Relaxed structures from a DFT study of BCl3 adsorbed on hydroxylated monoclinic ZrO2(-111), with 4.5 bridging OH per nm²

They can include metastable forms and reference structures, such as a clean host or a free molecule. Learned potentials proposed many of the starting structures, and made any amorphous part.

A slab (BCl3H12O78Zr36), relaxed in r2SCAN+rVV10 with the first 45 atoms held:
130
Lattice="11.9703 0 0 -4.9808 11.1149 0 0 0 31" pbc="T T F"
H 0.136 2.003 5.001
H 6.455 5.707 5.001
H 0.808 9.414 5
H 7.439 2.711 5.131
H 1.79 6.416 5.131
H -3.862 10.115 5.135
O -0.314 2.757 5.399
O 6.005 6.461 5.4
O 0.357 10.167 5.4
O 7.946 3.331 5.665
O 2.297 7.037 5.664
O -3.355 10.739 5.665
O 10.665 0.424 6.316
O 5.014 4.129 6.315
O -0.636 7.834 6.316
O 4.149 0.677 6.63
O 8.146 0.699 6.563
Zr 9.684 2.355 6.648
O -1.501 4.382 6.631
O 2.496 4.404 6.561
Zr 4.033 6.059 6.648
O -3.155 8.109 6.562
O 4.819 8.087 6.63
Zr -1.617 9.764 6.647
Zr 3.741 2.632 7.046
Zr -1.91 6.337 7.046
Zr 4.411 10.042 7.046
Zr 6.226 0.108 7.101
Zr 0.575 3.813 7.1
Zr 6.894 7.518 7.101
O 1.75 2.014 7.175
O 8.07 5.719 7.178
O 2.42 9.424 7.178
Zr 0.501 0.4 7.405
Zr 6.821 4.106 7.405
Zr 1.17 7.811 7.405
O 5.89 2.14 7.743
O 0.24 5.845 7.743
O 6.559 9.55 7.743
O -0.659 2.231 8.026
O 5.661 5.936 8.027
O 0.011 9.641 8.027
O 8.57 3.07 8.241
O 2.919 6.775 8.241
O -2.731 10.48 8.24
O 3.801 3.022 8.994
O -1.841 6.758 8.961
O 4.467 10.432 8.991
O 6.686 0.184 9.33
O 1.04 3.898 9.311
O 7.341 7.614 9.299
O 0.254 0.336 9.545
O 6.553 4.013 9.54
O 0.918 7.725 9.549
Zr -0.089 5.734 9.832
Zr 6.224 9.455 9.839
Zr 5.556 2.024 9.856
O 4.248 0.459 10.003
O -1.412 4.162 9.958
O 4.915 7.881 10.019
Zr 6.035 6.042 10.139
Zr -0.287 2.352 10.163
Zr 8.62 3.552 10.244
Zr 0.405 9.732 10.211
Zr 2.966 7.278 10.296
Zr -2.673 10.985 10.256
O 9.745 1.726 10.437
O 4.109 5.438 10.446
Zr -2.89 7.582 10.537
O -1.549 9.14 10.457
Zr 8.41 0.141 10.606
Zr 2.791 3.872 10.596
O 8.082 5.588 10.842
O 1.782 1.912 10.912
O 2.478 9.28 10.925
O 7.305 1.991 11.109
O 1.655 5.676 11.084
O -4 9.429 11.089
O -1.236 6.485 11.376
O 5.224 10.313 11.445
O 4.533 2.868 11.469
O -0.205 2.913 12.187
O 6.121 6.575 12.185
O 0.481 10.334 12.202
O 8.991 3.674 12.373
O -2.303 11.095 12.383
O 3.414 7.314 12.458
O 8.101 0.054 12.723
O 2.56 3.891 12.749
O -3.194 7.498 12.65
O 0.817 7.625 12.688
Zr 1.51 1.837 13.035
Zr 7.891 5.486 12.982
Zr 2.161 9.145 13.143
O 6.555 3.924 13.176
O 0.286 0.239 13.26
Zr 7.752 2.099 13.304
Zr 1.964 5.896 13.288
Zr -1.093 7.021 13.274
Zr -3.479 9.544 13.294
Zr 4.62 3.256 13.426
Zr 5.266 10.746 13.367
Zr 5.173 7.435 13.728
O 5.805 1.537 13.779
O 9.841 1.58 13.774
Zr -1.367 3.587 13.772
O 0.116 5.293 13.762
O -1.446 8.958 13.781
O 6.553 8.978 13.801
Zr -0.668 11.004 13.763
O 3.31 1.792 14.094
O -2.336 5.494 14.092
O 4.071 9.199 14.096
O 4.084 5.411 14.274
O 6.831 6.327 14.641
O 0.383 2.659 14.737
O 2.023 7.511 14.756
O 1.001 10.047 14.767
O 8.584 3.171 14.992
O -2.632 10.573 15.019
H 0.931 3.235 15.29
H 1.897 0.202 15.434
H 8.084 3.87 15.429
H 0.87 9.338 15.406
H 7.175 6.509 15.518
H 2.61 7.542 15.52
B 4.052 5.238 15.662
Cl 5.187 3.835 16.19
Cl 2.309 4.825 16.264
Cl 4.578 6.886 16.519

A slab (BCl3H12O78Zr36), relaxed in r2SCAN+rVV10 with the first 45 atoms held:
130
Lattice="11.9703 0 0 -4.9808 11.1149 0 0 0 31" pbc="T T F"
H 0.136 2.003 5.001
H 6.455 5.707 5.001
H 0.808 9.414 5
H 7.439 2.711 5.131
H 1.79 6.416 5.131
H -3.862 10.115 5.135
O -0.314 2.757 5.399
O 6.005 6.461 5.4
O 0.357 10.167 5.4
O 7.946 3.331 5.665
O 2.297 7.037 5.664
O -3.355 10.739 5.665
O 10.665 0.424 6.316
O 5.014 4.129 6.315
O -0.636 7.834 6.316
O 4.149 0.677 6.63
O 8.146 0.699 6.563
Zr 9.684 2.355 6.648
O -1.501 4.382 6.631
O 2.496 4.404 6.561
Zr 4.033 6.059 6.648
O -3.155 8.109 6.562
O 4.819 8.087 6.63
Zr -1.617 9.764 6.647
Zr 3.741 2.632 7.046
Zr -1.91 6.337 7.046
Zr 4.411 10.042 7.046
Zr 6.226 0.108 7.101
Zr 0.575 3.813 7.1
Zr 6.894 7.518 7.101
O 1.75 2.014 7.175
O 8.07 5.719 7.178
O 2.42 9.424 7.178
Zr 0.501 0.4 7.405
Zr 6.821 4.106 7.405
Zr 1.17 7.811 7.405
O 5.89 2.14 7.743
O 0.24 5.845 7.743
O 6.559 9.55 7.743
O -0.659 2.231 8.026
O 5.661 5.936 8.027
O 0.011 9.641 8.027
O 8.57 3.07 8.241
O 2.919 6.775 8.241
O -2.731 10.48 8.24
O 3.809 3.053 8.961
O -1.853 6.728 8.991
O 4.471 10.431 8.995
O 6.69 0.193 9.312
O 1.02 3.909 9.299
O 7.355 7.594 9.33
O 0.233 0.308 9.54
O 6.569 4.021 9.549
O 0.923 7.746 9.545
Zr 5.561 2.03 9.832
Zr -0.095 5.75 9.839
Zr 6.225 9.434 9.856
O 4.238 0.457 9.958
O -1.405 4.176 10.019
O 4.917 7.869 10.003
Zr -0.285 2.337 10.139
Zr 6.055 6.028 10.211
Zr 0.382 9.762 10.163
Zr -2.681 10.962 10.243
Zr 8.616 3.573 10.296
Zr 2.977 7.281 10.257
O 9.759 1.733 10.446
O -1.556 9.136 10.438
Zr 2.76 3.877 10.537
O 4.101 5.435 10.458
Zr 8.441 0.167 10.596
Zr -2.891 7.551 10.606
O 1.761 1.884 10.841
O 8.128 5.575 10.925
O 2.452 9.322 10.913
O 7.305 1.971 11.084
O 1.65 5.725 11.088
O -3.997 9.401 11.11
O 4.413 2.78 11.376
O -1.097 6.608 11.445
O 5.202 10.278 11.469
O -0.2 2.87 12.185
O 6.131 6.63 12.202
O 0.464 10.323 12.187
O 3.347 7.39 12.383
O -2.31 11.085 12.372
O 9.064 3.609 12.458
O 8.21 0.186 12.75
O 2.456 3.794 12.65
O 6.466 3.921 12.687
O -3.2 7.464 12.723
Zr 1.571 1.782 12.981
Zr 2.179 9.247 13.036
Zr 7.811 5.44 13.144
O 0.234 0.22 13.179
Zr 7.613 2.191 13.288
Zr 4.557 3.317 13.274
Zr 2.171 5.839 13.294
O 0.955 7.649 13.259
Zr -3.549 9.509 13.304
Zr -1.055 7.041 13.367
Zr 5.289 10.666 13.427
Zr -1.147 3.729 13.729
O 5.766 1.589 13.762
O 0.232 5.273 13.802
O 4.203 5.254 13.781
Zr 4.982 7.299 13.763
O 6.474 8.948 13.779
O -1.461 8.99 13.774
Zr -0.698 10.998 13.773
O 3.314 1.79 14.092
O -2.25 5.493 14.096
O 3.979 9.202 14.095
O 9.731 1.706 14.277
O 0.513 2.623 14.642
O 1.051 10.068 14.737
O 7.671 3.806 14.755
O 6.651 6.342 14.767
O 3.017 6.869 15.018
O -2.716 10.583 14.992
H 1.598 10.64 15.294
H 1.765 0.169 15.425
H 6.52 5.633 15.406
H 2.566 7.612 15.435
H 0.864 2.82 15.512
H 8.258 3.835 15.519
B 9.698 1.533 15.665
Cl 10.83 0.128 16.194
Cl 7.955 1.124 16.269
Cl 10.227 3.181 16.52

A slab (BCl3H12O78Zr36), relaxed in r2SCAN+rVV10 with the first 45 atoms held:
130
Lattice="11.9703 0 0 -4.9808 11.1149 0 0 0 31" pbc="T T F"
H 0.136 2.003 5.001
H 6.455 5.707 5.001
H 0.808 9.414 5
H 7.439 2.711 5.131
H 1.79 6.416 5.131
H -3.862 10.115 5.135
O -0.314 2.757 5.399
O 6.005 6.461 5.4
O 0.357 10.167 5.4
O 7.946 3.331 5.665
O 2.297 7.037 5.664
O -3.355 10.739 5.665
O 10.665 0.424 6.316
O 5.014 4.129 6.315
O -0.636 7.834 6.316
O 4.149 0.677 6.63
O 8.146 0.699 6.563
Zr 9.684 2.355 6.648
O -1.501 4.382 6.631
O 2.496 4.404 6.561
Zr 4.033 6.059 6.648
O -3.155 8.109 6.562
O 4.819 8.087 6.63
Zr -1.617 9.764 6.647
Zr 3.741 2.632 7.046
Zr -1.91 6.337 7.046
Zr 4.411 10.042 7.046
Zr 6.226 0.108 7.101
Zr 0.575 3.813 7.1
Zr 6.894 7.518 7.101
O 1.75 2.014 7.175
O 8.07 5.719 7.178
O 2.42 9.424 7.178
Zr 0.501 0.4 7.405
Zr 6.821 4.106 7.405
Zr 1.17 7.811 7.405
O 5.89 2.14 7.743
O 0.24 5.845 7.743
O 6.559 9.55 7.743
O -0.659 2.231 8.026
O 5.661 5.936 8.027
O 0.011 9.641 8.027
O 8.57 3.07 8.241
O 2.919 6.775 8.241
O -2.731 10.48 8.24
O 3.797 3.023 8.991
O -1.849 6.726 8.994
O 4.479 10.463 8.961
O 6.671 0.204 9.299
O 1.035 3.889 9.33
O 7.359 7.603 9.311
O 0.249 0.316 9.549
O 6.574 4.042 9.545
O 0.902 7.718 9.54
Zr 5.555 2.046 9.839
Zr 6.23 9.439 9.832
Zr -0.094 5.729 9.856
O 4.245 0.472 10.018
O -1.402 4.164 10.003
O 4.907 7.867 9.958
Zr 0.385 9.747 10.139
Zr -0.265 2.323 10.211
Zr 6.032 6.057 10.163
Zr 2.97 7.258 10.244
Zr 8.628 3.576 10.257
Zr -2.684 10.983 10.296
O 4.094 5.431 10.438
O -1.541 9.143 10.446
Zr 8.411 0.172 10.537
O 9.752 1.73 10.458
Zr 2.759 3.847 10.606
Zr -2.859 7.577 10.596
O 2.431 9.294 10.841
O 1.809 1.871 10.925
O 8.102 5.617 10.913
O 7.301 2.02 11.088
O 1.654 5.697 11.11
O -3.996 9.381 11.084
O 4.554 2.903 11.445
O 5.083 10.19 11.375
O -1.117 6.573 11.469
O -0.189 2.925 12.202
O 6.115 6.619 12.187
O 0.47 10.281 12.185
O 8.998 3.686 12.383
O 3.341 7.38 12.372
O -2.237 11.02 12.458
O 8.107 0.089 12.65
O 0.147 0.216 12.685
O 2.45 3.76 12.723
O -3.091 7.596 12.749
Zr 7.83 5.542 13.036
Zr 2.242 9.192 12.981
Zr 1.491 1.735 13.143
O 0.905 7.631 13.177
Zr 7.822 2.135 13.294
O 6.606 3.944 13.259
Zr 2.102 5.805 13.304
Zr -3.687 9.601 13.288
Zr 5.228 10.727 13.273
Zr 4.596 3.336 13.367
Zr -1.03 6.961 13.426
Zr 4.504 0.024 13.728
O 9.855 1.549 13.781
O 5.884 1.568 13.802
Zr -1.337 3.594 13.763
O 0.154 5.243 13.778
O 4.19 5.285 13.774
Zr 4.953 7.293 13.772
O 6.436 8.999 13.762
O 3.401 1.788 14.096
O -2.341 5.497 14.095
O 3.985 9.2 14.091
O -1.566 9.117 14.274
O 1.186 10.034 14.641
O 6.701 6.362 14.737
O 1.351 0.103 14.754
O 0.332 2.638 14.767
O 8.668 3.164 15.018
O 2.934 6.878 14.992
H 7.248 6.933 15.296
H 0.202 1.93 15.407
H 8.218 3.907 15.435
H 2.435 7.579 15.427
H 1.938 0.131 15.519
H 1.546 10.243 15.505
B -1.6 8.944 15.662
Cl -0.473 7.536 16.191
Cl -3.346 8.537 16.261
Cl -1.071 10.59 16.517

A slab (H12O78Zr36), relaxed in r2SCAN+rVV10 with the first 45 atoms held:
126
Lattice="11.9703 0 0 -4.9808 11.1149 0 0 0 27" pbc="T T F"
H 0.136 2.003 5.001
H 6.455 5.707 5.001
H 0.808 9.414 5
H 7.439 2.711 5.131
H 1.79 6.416 5.131
H -3.862 10.115 5.135
O -0.314 2.757 5.399
O 6.005 6.461 5.4
O 0.357 10.167 5.4
O 7.946 3.331 5.665
O 2.297 7.037 5.664
O -3.355 10.739 5.665
O 10.665 0.424 6.316
O 5.014 4.129 6.315
O -0.636 7.834 6.316
O 4.149 0.677 6.63
O 8.146 0.699 6.563
Zr 9.684 2.355 6.648
O -1.501 4.382 6.631
O 2.496 4.404 6.561
Zr 4.033 6.059 6.648
O -3.155 8.109 6.562
O 4.819 8.087 6.63
Zr -1.617 9.764 6.647
Zr 3.741 2.632 7.046
Zr -1.91 6.337 7.046
Zr 4.411 10.042 7.046
Zr 6.226 0.108 7.101
Zr 0.575 3.813 7.1
Zr 6.894 7.518 7.101
O 1.75 2.014 7.175
O 8.07 5.719 7.178
O 2.42 9.424 7.178
Zr 0.501 0.4 7.405
Zr 6.821 4.106 7.405
Zr 1.17 7.811 7.405
O 5.89 2.14 7.743
O 0.24 5.845 7.743
O 6.559 9.55 7.743
O -0.659 2.231 8.026
O 5.661 5.936 8.027
O 0.011 9.641 8.027
O 8.57 3.07 8.241
O 2.919 6.775 8.241
O -2.731 10.48 8.24
O 3.804 3.045 8.969
O -1.855 6.726 8.996
O 4.476 10.43 8.991
O 6.683 0.191 9.307
O 1.032 3.907 9.303
O 7.357 7.605 9.333
O 0.238 0.305 9.541
O 6.564 4.028 9.545
O 0.918 7.736 9.546
Zr 5.557 2.031 9.833
Zr -0.093 5.746 9.843
Zr 6.228 9.437 9.861
O 4.239 0.453 9.976
O -1.403 4.176 9.994
O 4.916 7.877 10.009
Zr -0.279 2.332 10.123
Zr 6.054 6.039 10.214
Zr 0.381 9.754 10.165
Zr 8.614 3.588 10.271
Zr 2.975 7.274 10.26
Zr -2.678 10.954 10.254
O 9.759 1.741 10.445
O -1.559 9.13 10.438
O 4.104 5.435 10.461
Zr 8.432 0.172 10.571
Zr 2.767 3.871 10.56
Zr -2.89 7.546 10.622
O 1.774 1.871 10.854
O 8.113 5.59 10.917
O 2.449 9.31 10.893
O 7.311 1.985 11.063
O 1.658 5.719 11.103
O -4.003 9.396 11.135
O 4.442 2.794 11.394
O -1.098 6.589 11.459
O 5.211 10.319 11.469
O -0.168 2.888 12.139
O 6.134 6.646 12.21
O 0.454 10.293 12.193
O 9.038 3.665 12.396
O 3.362 7.412 12.395
O -2.321 11.072 12.389
O 8.135 0.134 12.694
O 2.461 3.775 12.676
O -3.199 7.442 12.747
O 6.492 3.923 12.761
Zr 1.577 1.779 12.996
Zr 2.196 9.235 13.025
Zr 7.835 5.435 13.148
O 0.236 0.245 13.248
Zr 7.699 2.164 13.256
Zr 4.595 3.303 13.304
Zr 2.166 5.829 13.313
O 0.958 7.63 13.269
Zr -3.561 9.5 13.335
Zr -1.036 6.99 13.392
Zr 5.239 10.778 13.405
Zr -1.216 3.588 13.66
O 5.828 1.571 13.83
O 0.262 5.224 13.847
O 4.207 5.245 13.794
Zr 4.998 7.328 13.768
O -1.46 8.956 13.795
O 6.472 8.985 13.844
Zr -0.692 10.971 13.778
O 9.728 1.702 14.033
O 3.334 1.773 14.094
O -2.23 5.425 14.118
O 3.983 9.262 14.118
O 0.447 2.593 14.726
O 7.773 3.678 14.821
O 6.662 6.309 14.77
O 1.061 10.043 14.76
O 3.045 6.894 15.023
O -2.682 10.58 15.014
H 0.971 3.237 15.215
H 1.571 10.671 15.282
H 1.839 0.211 15.414
H 6.509 5.598 15.402
H 2.588 7.641 15.425
H 8.397 3.674 15.552
